Relaxed structures from a DFT study of these cases:
- a single Ir adatom on bare RuO2(110)
- a 2-atom Ir cluster on bare RuO2(110)
- a 3-atom Ir cluster on bare RuO2(110)
- a 4-atom Ir cluster on bare RuO2(110)
- a 5-atom Ir cluster on bare RuO2(110)
- a 6-atom Ir cluster on bare RuO2(110)

They can include metastable forms and reference structures, such as a clean host or a free molecule. Learned potentials proposed many of the starting structures, and made any amorphous part.

A slab (Ir5O72Ru36, net moment 3.7 μB), relaxed in RPBE with the first 36 atoms held:
113
Lattice="11.253 0 0 -4.1649 10.4539 0 0 0 27.3" pbc="T T F"
O 0 0 2
O 8.684 1.742 2
O 6.114 3.484 2
O 3.544 5.227 2
O 0.975 6.969 2
O -1.595 8.711 2
O 2.367 0.725 3.229
Ru 4.342 0.871 3.229
Ru 9.968 0.871 3.229
O 6.316 1.017 3.229
O -0.202 2.467 3.229
Ru 1.772 2.613 3.229
Ru 7.399 2.613 3.229
O 3.747 2.759 3.229
O 8.481 4.21 3.229
Ru -0.797 4.356 3.229
Ru 4.829 4.356 3.229
O 1.177 4.502 3.229
O 5.912 5.952 3.229
Ru 2.259 6.098 3.229
Ru 7.886 6.098 3.229
O -1.393 6.244 3.229
O 3.342 7.694 3.229
Ru -0.31 7.84 3.229
Ru 5.316 7.84 3.229
O 7.291 7.986 3.229
O 0.772 9.437 3.229
Ru -2.88 9.582 3.229
Ru 2.747 9.582 3.229
O 4.721 9.728 3.229
O 0 0 4.457
O 8.684 1.742 4.457
O 6.114 3.484 4.457
O 3.544 5.227 4.457
O 0.975 6.969 4.457
O -1.595 8.711 4.457
O 4.336 0.875 5.147
O 1.778 2.61 5.147
O -0.788 4.349 5.147
O 2.738 9.588 5.147
O 7.887 6.097 5.155
O 5.315 7.841 5.155
Ru 5.616 0.007 6.395
O 1.972 0.141 6.437
O 6.711 1.604 6.442
Ru 3.057 1.742 6.404
O -0.597 1.88 6.442
O 4.143 3.343 6.437
Ru 0.498 3.477 6.395
O 8.084 3.627 6.44
O 1.577 5.086 6.442
Ru -2.08 5.226 6.399
O 5.519 5.373 6.433
O -0.998 6.828 6.44
Ru 6.601 6.969 6.409
O 2.947 7.11 6.44
O 7.683 8.565 6.433
Ru 4.03 8.712 6.399
O 0.372 8.852 6.442
O 5.118 10.311 6.44
Ru 8.684 1.742 6.468
Ru 6.112 3.487 6.457
Ru 3.548 5.226 6.457
Ru 0.975 6.969 6.468
Ru -1.598 8.712 6.457
Ru -4.163 10.451 6.457
O -0.783 4.346 7.641
O 2.732 9.592 7.641
O 4.326 0.881 7.684
O 1.788 2.603 7.684
O 7.914 6.079 7.669
O 5.289 7.859 7.669
O 0.005 0.009 8.427
O 8.684 1.742 8.447
O 6.109 3.475 8.427
O 3.538 5.219 8.427
O 0.975 6.969 8.447
O -1.588 8.719 8.427
Ru -0.754 4.326 9.536
O 5.921 5.966 9.495
O 7.281 7.972 9.495
Ru 2.703 9.612 9.536
Ru 4.292 0.905 9.589
Ru 1.822 2.58 9.589
Ru 9.955 0.849 9.748
O 6.259 1.026 9.748
O -0.145 2.458 9.748
Ru 7.412 2.635 9.748
O 8.548 4.212 9.7
Ru 4.853 4.392 9.674
O 1.207 4.452 9.748
Ru 2.274 6.119 9.748
Ru 7.887 6.097 9.665
O -1.37 6.181 9.7
Ru -0.325 7.82 9.748
O 3.319 7.757 9.7
Ru 5.315 7.841 9.665
Ru -2.904 9.546 9.674
O 0.742 9.486 9.748
O 4.654 9.726 9.7
O 2.337 0.68 9.849
O 3.777 2.804 9.849
O 8.684 1.742 10.847
O 0.975 6.969 10.847
O 6.353 3.703 11.145
O 3.66 5.529 11.144
O -1.71 8.409 11.144
O 6.85 10.235 11.144
Ir 6.903 5.275 12.141
Ir 4.915 6.624 12.141
Ir 8.287 7.314 12.141
Ir 6.299 8.663 12.141
Ir 6.601 6.969 14.021

A slab (Ir6O72Ru36, net moment 2.4 μB), relaxed in PBEsol with the first 36 atoms held:
114
Lattice="11.253 0 0 -4.1649 10.4539 0 0 0 27.3" pbc="T T F"
O 0 0 2
O 8.684 1.742 2
O 6.114 3.484 2
O 3.544 5.227 2
O 0.975 6.969 2
O -1.595 8.711 2
O 2.367 0.725 3.229
Ru 4.342 0.871 3.229
Ru 9.968 0.871 3.229
O 6.316 1.017 3.229
O -0.202 2.467 3.229
Ru 1.772 2.613 3.229
Ru 7.399 2.613 3.229
O 3.747 2.759 3.229
O 8.481 4.21 3.229
Ru -0.797 4.356 3.229
Ru 4.829 4.356 3.229
O 1.177 4.502 3.229
O 5.912 5.952 3.229
Ru 2.259 6.098 3.229
Ru 7.886 6.098 3.229
O -1.393 6.244 3.229
O 3.342 7.694 3.229
Ru -0.31 7.84 3.229
Ru 5.316 7.84 3.229
O 7.291 7.986 3.229
O 0.772 9.437 3.229
Ru -2.88 9.582 3.229
Ru 2.747 9.582 3.229
O 4.721 9.728 3.229
O 0 0 4.457
O 8.684 1.742 4.457
O 6.114 3.484 4.457
O 3.544 5.227 4.457
O 0.975 6.969 4.457
O -1.595 8.711 4.457
O 4.307 0.883 5.097
O 1.749 2.627 5.111
O -0.8 4.354 5.117
O 7.904 6.083 5.113
O 5.34 7.812 5.104
O 2.746 9.575 5.087
Ru 5.603 0.006 6.268
Ru 3.038 1.749 6.313
Ru 0.475 3.489 6.336
Ru -2.076 5.217 6.336
Ru 6.614 6.954 6.325
Ru 4.048 8.691 6.277
O 1.964 0.139 6.385
O 6.708 1.605 6.355
Ru 8.679 1.736 6.379
O -0.601 1.873 6.388
O 4.141 3.343 6.374
Ru 6.108 3.482 6.414
O 8.076 3.619 6.386
O 1.579 5.084 6.384
Ru 3.55 5.218 6.414
O 5.517 5.36 6.395
O -1 6.832 6.379
Ru 0.972 6.963 6.392
O 2.944 7.099 6.374
O 7.687 8.567 6.37
Ru -1.605 8.712 6.408
O 0.367 8.845 6.368
O 5.124 10.308 6.356
Ru 7.089 10.447 6.408
O 2.772 9.628 7.396
O 4.33 0.926 7.51
O 1.765 2.624 7.55
O 5.375 7.841 7.543
O -0.803 4.349 7.587
O 7.894 6.091 7.556
O 8.703 1.78 8.291
O 0.913 6.88 8.314
O 6.083 3.484 8.376
O 3.562 5.162 8.373
O -1.661 8.701 8.357
O -4.148 10.425 8.362
O 3.317 7.684 9.095
O 0.761 9.408 9.105
O 6.316 0.966 9.347
Ru 2.714 9.542 9.259
O 4.665 9.723 9.332
Ru 4.341 0.856 9.441
Ru 1.743 2.614 9.417
Ru 7.892 6.07 9.422
Ru 9.917 0.841 9.545
Ru -0.804 4.347 9.464
Ru 5.301 7.853 9.484
O 2.327 0.759 9.559
O -0.217 2.455 9.617
Ru 7.394 2.547 9.56
O 3.708 2.725 9.619
O 8.477 4.19 9.627
Ru 4.826 4.319 9.646
O 5.956 5.931 9.604
Ru 2.262 6.112 9.564
Ru -0.309 7.851 9.558
O 7.288 7.936 9.633
Ru -2.901 9.57 9.63
O 1.172 4.497 9.671
O -1.403 6.238 9.67
O 1.138 7.24 10.75
O -1.338 8.991 10.849
O 8.569 1.544 10.855
O 6.016 3.14 10.923
O 3.683 5.507 10.855
O 6.814 10.226 10.891
Ir 4.127 7.314 11.612
Ir 2.215 8.827 11.59
Ir 0.143 10.143 11.631
Ir 5.523 9.244 11.998
Ir 7.722 0.252 12.068
Ir 5.71 1.6 12.087

A slab (Ir6O72Ru36, net moment 3 μB), relaxed in PBEsol with the first 36 atoms held:
114
Lattice="11.253 0 0 -4.1649 10.4539 0 0 0 27.3" pbc="T T F"
O 0 0 2
O 8.684 1.742 2
O 6.114 3.484 2
O 3.544 5.227 2
O 0.975 6.969 2
O -1.595 8.711 2
O 2.367 0.725 3.229
Ru 4.342 0.871 3.229
Ru 9.968 0.871 3.229
O 6.316 1.017 3.229
O -0.202 2.467 3.229
Ru 1.772 2.613 3.229
Ru 7.399 2.613 3.229
O 3.747 2.759 3.229
O 8.481 4.21 3.229
Ru -0.797 4.356 3.229
Ru 4.829 4.356 3.229
O 1.177 4.502 3.229
O 5.912 5.952 3.229
Ru 2.259 6.098 3.229
Ru 7.886 6.098 3.229
O -1.393 6.244 3.229
O 3.342 7.694 3.229
Ru -0.31 7.84 3.229
Ru 5.316 7.84 3.229
O 7.291 7.986 3.229
O 0.772 9.437 3.229
Ru -2.88 9.582 3.229
Ru 2.747 9.582 3.229
O 4.721 9.728 3.229
O 0 0 4.457
O 8.684 1.742 4.457
O 6.114 3.484 4.457
O 3.544 5.227 4.457
O 0.975 6.969 4.457
O -1.595 8.711 4.457
O 4.331 0.879 5.109
O 1.767 2.617 5.111
O -0.792 4.352 5.111
O 7.897 6.09 5.109
O 5.32 7.838 5.115
O 2.743 9.585 5.115
Ru 5.624 0.001 6.317
Ru 3.048 1.748 6.32
Ru 0.488 3.484 6.328
Ru -2.073 5.221 6.32
Ru 6.604 6.967 6.317
Ru 4.031 8.711 6.327
Ru 11.25 0.001 6.392
O 1.967 0.137 6.375
O 6.716 1.603 6.374
Ru 8.686 1.74 6.393
O -0.6 1.88 6.375
O 4.144 3.349 6.375
Ru 6.114 3.484 6.395
O 8.084 3.62 6.375
O 1.575 5.088 6.375
Ru 3.542 5.229 6.392
O 5.512 5.366 6.374
O -0.992 6.831 6.375
Ru 0.977 6.968 6.392
O 2.946 7.11 6.37
O 7.687 8.574 6.374
Ru -1.595 8.711 6.395
O 0.376 8.848 6.374
O 5.117 10.312 6.37
O 4.332 0.878 7.524
O 7.896 6.091 7.524
O 5.339 7.825 7.541
O 2.724 9.598 7.541
O 1.763 2.62 7.558
O -0.788 4.349 7.558
O 0.019 0.009 8.317
O 8.685 1.762 8.317
O 6.114 3.484 8.331
O 3.543 5.206 8.317
O 0.956 6.96 8.317
O -1.595 8.711 8.331
O 3.35 7.706 9.314
O 4.713 9.716 9.314
Ru 4.307 0.895 9.389
Ru 1.744 2.632 9.428
Ru -0.77 4.337 9.428
Ru 7.921 6.074 9.389
Ru 9.948 0.841 9.525
O 6.256 1.011 9.536
O 5.972 5.958 9.535
Ru 2.28 6.128 9.525
Ru 5.319 7.838 9.474
O 7.307 7.928 9.535
O 0.755 9.495 9.535
Ru 2.744 9.585 9.475
O 2.348 0.764 9.583
O -0.216 2.446 9.631
Ru 7.379 2.6 9.583
O 3.703 2.763 9.582
O 8.525 4.206 9.582
Ru 4.848 4.369 9.583
O 1.191 4.522 9.632
O -1.373 6.205 9.582
Ru -0.305 7.863 9.583
Ru -2.886 9.56 9.583
O 6.114 3.485 10.658
O -1.595 8.711 10.658
O 8.475 1.503 10.874
O 3.753 5.466 10.875
O 1.121 7.252 10.874
O 6.943 10.17 10.876
Ir 4.326 7.014 11.881
Ir 2.343 8.362 11.881
Ir 5.718 9.064 11.882
Ir 3.735 10.411 11.882
Ir 5.004 8.05 13.938
Ir 3.055 9.374 13.939

A slab (Ir6O72Ru36, net moment 3.6 μB), relaxed in PBEsol with the first 36 atoms held:
114
Lattice="11.253 0 0 -4.1649 10.4539 0 0 0 27.3" pbc="T T F"
O 0 0 2
O 8.684 1.742 2
O 6.114 3.484 2
O 3.544 5.227 2
O 0.975 6.969 2
O -1.595 8.711 2
O 2.367 0.725 3.229
Ru 4.342 0.871 3.229
Ru 9.968 0.871 3.229
O 6.316 1.017 3.229
O -0.202 2.467 3.229
Ru 1.772 2.613 3.229
Ru 7.399 2.613 3.229
O 3.747 2.759 3.229
O 8.481 4.21 3.229
Ru -0.797 4.356 3.229
Ru 4.829 4.356 3.229
O 1.177 4.502 3.229
O 5.912 5.952 3.229
Ru 2.259 6.098 3.229
Ru 7.886 6.098 3.229
O -1.393 6.244 3.229
O 3.342 7.694 3.229
Ru -0.31 7.84 3.229
Ru 5.316 7.84 3.229
O 7.291 7.986 3.229
O 0.772 9.437 3.229
Ru -2.88 9.582 3.229
Ru 2.747 9.582 3.229
O 4.721 9.728 3.229
O 0 0 4.457
O 8.684 1.742 4.457
O 6.114 3.484 4.457
O 3.544 5.227 4.457
O 0.975 6.969 4.457
O -1.595 8.711 4.457
O 4.362 0.856 5.111
O 1.797 2.584 5.1
O -0.802 4.348 5.086
O 7.85 6.111 5.1
O 5.296 7.853 5.111
O 2.746 9.581 5.115
Ru 3.07 1.728 6.318
Ru 0.503 3.465 6.271
Ru 9.147 5.234 6.271
Ru 6.583 6.976 6.318
Ru 4.021 8.715 6.334
Ru 1.469 10.445 6.334
O 1.973 0.133 6.388
O 6.71 1.605 6.383
Ru 8.681 1.738 6.395
O -0.6 1.872 6.368
O 4.143 3.343 6.373
Ru 6.104 3.485 6.415
O 8.076 3.62 6.368
O 1.58 5.082 6.351
Ru 3.544 5.222 6.415
O 5.507 5.366 6.388
O -1.002 6.833 6.351
Ru 0.97 6.962 6.379
O 2.943 7.101 6.383
O 7.687 8.57 6.373
Ru -1.6 8.709 6.416
O 0.368 8.847 6.383
O 5.122 10.311 6.383
Ru -4.16 10.445 6.416
O -0.769 4.397 7.396
O 4.352 0.866 7.549
O 1.829 2.616 7.526
O 7.868 6.152 7.526
O 5.308 7.848 7.549
O 2.743 9.577 7.582
O 8.622 1.651 8.312
O 1 7.007 8.283
O 6.05 3.478 8.366
O 3.557 5.2 8.37
O -1.624 8.713 8.37
O 7.106 10.392 8.366
O -0.224 2.455 9.102
O 8.477 4.185 9.102
Ru -0.824 4.316 9.259
O 1.124 4.494 9.337
O -1.38 6.192 9.337
Ru 4.351 0.847 9.417
Ru 5.291 7.839 9.417
Ru 1.76 2.623 9.463
Ru 7.899 6.09 9.463
Ru 2.742 9.576 9.461
O 2.415 0.708 9.584
Ru 9.975 0.882 9.558
Ru 7.407 2.623 9.558
O 3.738 2.714 9.62
Ru 4.803 4.346 9.638
O 5.878 5.99 9.584
Ru 2.201 6.077 9.551
O 3.328 7.689 9.618
Ru -0.308 7.778 9.551
O 7.252 7.961 9.62
O 0.772 9.422 9.618
Ru -2.879 9.554 9.638
O 6.311 1.012 9.658
O 4.719 9.722 9.658
O 8.861 2.004 10.749
O 0.154 0.315 10.847
O 6.35 3.744 10.847
O 3.266 5.008 10.895
O 0.85 6.785 10.869
O -1.695 8.372 10.895
Ir 0.625 2.116 11.622
Ir -1.316 3.591 11.589
Ir 7.849 4.849 11.622
Ir 1.963 4.081 12.03
Ir -2.072 6.819 12.031
Ir -0.018 5.504 12.065

A slab (Ir6O72Ru36, net moment 3.6 μB), relaxed in PBEsol with the first 36 atoms held:
114
Lattice="11.253 0 0 -4.1649 10.4539 0 0 0 27.3" pbc="T T F"
O 0 0 2
O 8.684 1.742 2
O 6.114 3.484 2
O 3.544 5.227 2
O 0.975 6.969 2
O -1.595 8.711 2
O 2.367 0.725 3.229
Ru 4.342 0.871 3.229
Ru 9.968 0.871 3.229
O 6.316 1.017 3.229
O -0.202 2.467 3.229
Ru 1.772 2.613 3.229
Ru 7.399 2.613 3.229
O 3.747 2.759 3.229
O 8.481 4.21 3.229
Ru -0.797 4.356 3.229
Ru 4.829 4.356 3.229
O 1.177 4.502 3.229
O 5.912 5.952 3.229
Ru 2.259 6.098 3.229
Ru 7.886 6.098 3.229
O -1.393 6.244 3.229
O 3.342 7.694 3.229
Ru -0.31 7.84 3.229
Ru 5.316 7.84 3.229
O 7.291 7.986 3.229
O 0.772 9.437 3.229
Ru -2.88 9.582 3.229
Ru 2.747 9.582 3.229
O 4.721 9.728 3.229
O 0 0 4.457
O 8.684 1.742 4.457
O 6.114 3.484 4.457
O 3.544 5.227 4.457
O 0.975 6.969 4.457
O -1.595 8.711 4.457
O 4.304 0.882 5.097
O 1.75 2.627 5.11
O -0.8 4.353 5.115
O 7.903 6.082 5.112
O 5.341 7.81 5.102
O 2.744 9.572 5.085
Ru 5.603 0.005 6.266
O 6.707 1.605 6.348
Ru 3.038 1.749 6.311
Ru 0.475 3.488 6.333
Ru -2.077 5.217 6.333
Ru 6.614 6.954 6.321
Ru 4.047 8.691 6.274
O 1.963 0.138 6.384
Ru 8.678 1.734 6.381
O -0.602 1.873 6.383
O 4.143 3.344 6.372
Ru 6.108 3.481 6.419
O 8.076 3.618 6.383
O 1.578 5.084 6.383
Ru 3.549 5.217 6.419
O 5.517 5.358 6.39
O -1 6.83 6.382
Ru 0.972 6.964 6.396
O 2.944 7.098 6.369
O 7.686 8.568 6.369
Ru -1.605 8.71 6.414
O 0.366 8.845 6.365
O 5.124 10.307 6.351
Ru 7.088 10.447 6.414
O 2.771 9.625 7.395
O 4.327 0.924 7.509
O 1.764 2.622 7.545
O 5.373 7.84 7.535
O -0.802 4.349 7.581
O 7.894 6.091 7.55
O 8.706 1.782 8.285
O 0.911 6.875 8.312
O 6.084 3.484 8.377
O 3.563 5.164 8.373
O -1.66 8.702 8.362
O -4.151 10.422 8.364
O 3.32 7.684 9.099
O 0.764 9.411 9.109
O 6.321 0.968 9.342
Ru 2.718 9.545 9.259
O 4.667 9.724 9.332
Ru 4.347 0.859 9.442
Ru 1.747 2.613 9.414
Ru 7.892 6.074 9.418
Ru 9.916 0.847 9.544
Ru -0.802 4.348 9.459
Ru 5.303 7.855 9.477
O 2.333 0.761 9.565
O -0.215 2.459 9.612
Ru 7.4 2.549 9.557
O 3.71 2.728 9.617
O 8.481 4.194 9.621
Ru 4.829 4.322 9.647
O 5.958 5.934 9.601
Ru 2.262 6.112 9.561
Ru -0.306 7.851 9.556
O 7.288 7.94 9.625
Ru -2.901 9.574 9.634
O 1.174 4.497 9.659
O -1.401 6.237 9.657
O 1.143 7.241 10.75
O -1.334 8.993 10.844
O 8.572 1.551 10.863
O 6.015 3.141 10.912
O 3.688 5.523 10.85
O 6.809 10.228 10.887
Ir 4.135 7.327 11.613
Ir 2.22 8.829 11.586
Ir 0.149 10.13 11.628
Ir 5.524 9.255 12.006
Ir 7.72 0.26 12.065
Ir 5.701 1.6 12.073

A slab (Ir6O72Ru36, net moment 2.9 μB), relaxed in PBEsol with the first 36 atoms held:
114
Lattice="11.253 0 0 -4.1649 10.4539 0 0 0 27.3" pbc="T T F"
O 0 0 2
O 8.684 1.742 2
O 6.114 3.484 2
O 3.544 5.227 2
O 0.975 6.969 2
O -1.595 8.711 2
O 2.367 0.725 3.229
Ru 4.342 0.871 3.229
Ru 9.968 0.871 3.229
O 6.316 1.017 3.229
O -0.202 2.467 3.229
Ru 1.772 2.613 3.229
Ru 7.399 2.613 3.229
O 3.747 2.759 3.229
O 8.481 4.21 3.229
Ru -0.797 4.356 3.229
Ru 4.829 4.356 3.229
O 1.177 4.502 3.229
O 5.912 5.952 3.229
Ru 2.259 6.098 3.229
Ru 7.886 6.098 3.229
O -1.393 6.244 3.229
O 3.342 7.694 3.229
Ru -0.31 7.84 3.229
Ru 5.316 7.84 3.229
O 7.291 7.986 3.229
O 0.772 9.437 3.229
Ru -2.88 9.582 3.229
Ru 2.747 9.582 3.229
O 4.721 9.728 3.229
O 0 0 4.457
O 8.684 1.742 4.457
O 6.114 3.484 4.457
O 3.544 5.227 4.457
O 0.975 6.969 4.457
O -1.595 8.711 4.457
O 4.33 0.88 5.107
O 1.767 2.618 5.109
O -0.791 4.352 5.109
O 7.899 6.09 5.108
O 5.321 7.837 5.112
O 2.743 9.586 5.112
Ru 5.623 0.002 6.313
Ru 3.048 1.748 6.318
Ru 0.488 3.485 6.325
Ru -2.073 5.22 6.318
Ru 6.605 6.966 6.313
Ru 4.032 8.711 6.323
Ru 11.25 0.001 6.395
O 1.966 0.138 6.374
O 6.716 1.603 6.37
Ru 8.686 1.74 6.396
O -0.6 1.88 6.374
O 4.144 3.35 6.374
Ru 6.114 3.484 6.397
O 8.084 3.619 6.373
O 1.575 5.089 6.375
Ru 3.542 5.229 6.395
O 5.512 5.366 6.37
O -0.991 6.831 6.374
Ru 0.978 6.968 6.395
O 2.946 7.11 6.368
O 7.688 8.574 6.37
Ru -1.595 8.711 6.397
O 0.375 8.848 6.37
O 5.117 10.312 6.367
O 4.332 0.878 7.52
O 7.896 6.091 7.52
O 5.339 7.825 7.535
O 2.724 9.598 7.535
O 1.763 2.621 7.555
O -0.787 4.349 7.555
O 0.018 0.003 8.32
O 8.681 1.76 8.321
O 6.114 3.484 8.328
O 3.547 5.209 8.321
O 0.958 6.966 8.32
O -1.595 8.711 8.328
O 3.353 7.71 9.312
O 4.711 9.713 9.312
Ru 4.303 0.897 9.387
Ru 1.733 2.64 9.428
Ru -0.758 4.329 9.428
Ru 7.925 6.072 9.387
Ru 9.944 0.834 9.529
O 6.251 1.012 9.528
O 5.977 5.957 9.527
Ru 2.284 6.135 9.529
Ru 5.323 7.836 9.464
O 7.311 7.924 9.527
O 0.753 9.499 9.527
Ru 2.741 9.587 9.465
O 2.347 0.772 9.573
O -0.225 2.433 9.639
Ru 7.38 2.598 9.583
O 3.696 2.761 9.573
O 8.533 4.208 9.573
Ru 4.848 4.372 9.583
O 1.2 4.535 9.639
O -1.371 6.197 9.573
Ru -0.302 7.863 9.583
Ru -2.888 9.56 9.583
O 6.114 3.485 10.651
O -1.595 8.712 10.651
O 8.46 1.506 10.887
O 3.768 5.463 10.887
O 1.113 7.265 10.887
O 6.951 10.158 10.888
Ir 4.327 7.017 11.885
Ir 2.348 8.363 11.885
Ir 5.716 9.061 11.886
Ir 3.736 10.406 11.886
Ir 5.005 8.049 13.94
Ir 3.057 9.374 13.939

A slab (Ir6O72Ru36, net moment 2.9 μB), relaxed in r2SCAN+rVV10 with the first 36 atoms held:
114
Lattice="11.253 0 0 -4.1649 10.4539 0 0 0 27.3" pbc="T T F"
O 0 0 2
O 8.684 1.742 2
O 6.114 3.484 2
O 3.544 5.227 2
O 0.975 6.969 2
O -1.595 8.711 2
O 2.367 0.725 3.229
Ru 4.342 0.871 3.229
Ru 9.968 0.871 3.229
O 6.316 1.017 3.229
O -0.202 2.467 3.229
Ru 1.772 2.613 3.229
Ru 7.399 2.613 3.229
O 3.747 2.759 3.229
O 8.481 4.21 3.229
Ru -0.797 4.356 3.229
Ru 4.829 4.356 3.229
O 1.177 4.502 3.229
O 5.912 5.952 3.229
Ru 2.259 6.098 3.229
Ru 7.886 6.098 3.229
O -1.393 6.244 3.229
O 3.342 7.694 3.229
Ru -0.31 7.84 3.229
Ru 5.316 7.84 3.229
O 7.291 7.986 3.229
O 0.772 9.437 3.229
Ru -2.88 9.582 3.229
Ru 2.747 9.582 3.229
O 4.721 9.728 3.229
O 0 0 4.457
O 8.684 1.742 4.457
O 6.114 3.484 4.457
O 3.544 5.227 4.457
O 0.975 6.969 4.457
O -1.595 8.711 4.457
O 4.356 0.847 5.1
O 1.794 2.582 5.088
O -0.803 4.347 5.078
O 7.849 6.106 5.088
O 5.289 7.844 5.1
O 2.738 9.57 5.107
Ru 3.061 1.725 6.321
Ru 0.5 3.462 6.277
Ru 9.146 5.23 6.277
Ru 6.584 6.966 6.321
Ru 4.018 8.708 6.34
Ru 1.464 10.439 6.34
O 1.971 0.138 6.401
O 6.7 1.588 6.382
Ru 8.676 1.731 6.415
O -0.598 1.876 6.374
O 4.137 3.325 6.367
Ru 6.102 3.478 6.434
O 8.079 3.623 6.373
O 1.573 5.071 6.356
Ru 3.543 5.209 6.437
O 5.513 5.366 6.401
O -1.01 6.822 6.357
Ru 0.968 6.959 6.413
O 2.947 7.102 6.409
O 7.673 8.558 6.367
Ru -1.611 8.703 6.437
O 0.368 8.851 6.409
O 5.11 10.296 6.383
Ru 7.087 10.44 6.434
O -0.771 4.395 7.414
O 1.826 2.625 7.527
O 7.877 6.152 7.527
O 4.353 0.866 7.584
O 5.308 7.849 7.585
O 2.741 9.575 7.622
O 8.606 1.628 8.331
O 0.985 6.985 8.335
O 6.038 3.441 8.392
O 3.549 5.168 8.398
O -1.651 8.694 8.398
O 7.077 10.367 8.392
O -0.232 2.427 9.137
O 8.455 4.167 9.137
Ru -0.827 4.311 9.282
Ru 4.347 0.824 9.435
O 1.132 4.462 9.386
O -1.412 6.187 9.386
Ru 5.271 7.828 9.435
Ru 1.744 2.575 9.47
Ru 7.861 6.058 9.47
Ru 2.73 9.557 9.481
O 2.401 0.663 9.604
Ru 9.966 0.888 9.61
Ru 7.415 2.617 9.61
Ru 2.209 6.027 9.598
O 5.842 5.96 9.603
Ru -0.357 7.767 9.598
O 3.75 2.69 9.719
Ru 4.816 4.31 9.688
O 3.311 7.659 9.714
O 7.226 7.963 9.719
O 0.75 9.395 9.715
Ru -2.917 9.554 9.688
O 6.312 0.994 9.782
O 4.701 9.716 9.782
O 8.91 2.076 10.827
O 0.148 0.408 10.928
O 6.439 3.773 10.928
O 0.837 6.766 10.881
O 3.246 4.992 11.003
O -1.702 8.347 11.003
Ir -1.263 3.669 11.633
Ir 0.771 2.204 11.708
Ir 7.877 5.016 11.708
Ir 0.019 5.56 12.179
Ir 2.009 4.191 12.264
Ir -1.988 6.901 12.264

A slab (Ir6O72Ru36, net moment 4.4 μB), relaxed in RPBE with the first 36 atoms held:
114
Lattice="11.253 0 0 -4.1649 10.4539 0 0 0 27.3" pbc="T T F"
O 0 0 2
O 8.684 1.742 2
O 6.114 3.484 2
O 3.544 5.227 2
O 0.975 6.969 2
O -1.595 8.711 2
O 2.367 0.725 3.229
Ru 4.342 0.871 3.229
Ru 9.968 0.871 3.229
O 6.316 1.017 3.229
O -0.202 2.467 3.229
Ru 1.772 2.613 3.229
Ru 7.399 2.613 3.229
O 3.747 2.759 3.229
O 8.481 4.21 3.229
Ru -0.797 4.356 3.229
Ru 4.829 4.356 3.229
O 1.177 4.502 3.229
O 5.912 5.952 3.229
Ru 2.259 6.098 3.229
Ru 7.886 6.098 3.229
O -1.393 6.244 3.229
O 3.342 7.694 3.229
Ru -0.31 7.84 3.229
Ru 5.316 7.84 3.229
O 7.291 7.986 3.229
O 0.772 9.437 3.229
Ru -2.88 9.582 3.229
Ru 2.747 9.582 3.229
O 4.721 9.728 3.229
O 0 0 4.457
O 8.684 1.742 4.457
O 6.114 3.484 4.457
O 3.544 5.227 4.457
O 0.975 6.969 4.457
O -1.595 8.711 4.457
O 4.359 0.847 5.149
O 1.791 2.579 5.132
O -0.805 4.345 5.121
O 7.847 6.102 5.132
O 5.288 7.847 5.149
O 2.742 9.575 5.156
Ru 0.501 3.464 6.343
Ru 9.147 5.232 6.343
O 6.705 1.598 6.448
Ru 3.066 1.726 6.388
O 4.141 3.335 6.431
O 1.576 5.077 6.416
O -1.005 6.827 6.416
Ru 6.583 6.972 6.388
O 7.68 8.566 6.431
Ru 4.018 8.713 6.414
O 5.117 10.304 6.449
Ru 1.468 10.441 6.414
O 1.973 0.131 6.467
Ru 8.678 1.734 6.476
O -0.599 1.871 6.451
Ru 6.101 3.481 6.493
O 8.074 3.62 6.451
Ru 3.542 5.216 6.49
O 5.506 5.366 6.467
Ru 0.968 6.959 6.462
O 2.942 7.101 6.468
Ru -1.604 8.705 6.49
O 0.369 8.845 6.467
Ru 7.091 10.44 6.494
O -0.771 4.394 7.514
O 1.828 2.622 7.615
O 7.873 6.152 7.615
O 4.356 0.867 7.675
O 5.307 7.852 7.676
O 2.743 9.576 7.721
O 8.604 1.625 8.432
O 0.979 6.976 8.424
O 6.029 3.445 8.496
O 3.532 5.173 8.497
O -1.64 8.68 8.497
O 7.083 10.36 8.497
O -0.234 2.421 9.283
O 8.45 4.163 9.283
Ru -0.841 4.292 9.42
Ru 4.348 0.825 9.571
Ru 1.737 2.57 9.595
O 1.118 4.456 9.556
Ru 7.859 6.05 9.595
O -1.413 6.172 9.556
Ru 5.271 7.828 9.571
Ru 2.726 9.551 9.628
O 2.403 0.673 9.71
Ru 9.965 0.875 9.749
Ru 7.405 2.611 9.749
O 5.85 5.966 9.71
O 3.722 2.696 9.818
Ru 4.793 4.324 9.812
Ru 2.19 6.036 9.752
O 3.313 7.658 9.812
Ru -0.342 7.753 9.752
O 7.241 7.94 9.818
O 0.749 9.396 9.812
Ru -2.896 9.538 9.812
O 6.308 1.001 9.905
O 4.71 9.714 9.905
O 8.896 2.055 10.976
O 0.162 0.383 11.089
O 6.41 3.776 11.089
O 0.863 6.805 11.109
O 3.239 5.022 11.209
O -1.671 8.351 11.209
Ir -1.254 3.682 11.828
Ir 0.758 2.204 11.896
Ir 7.881 5.004 11.896
Ir 0.038 5.587 12.437
Ir 2.03 4.183 12.504
Ir -2.004 6.918 12.505
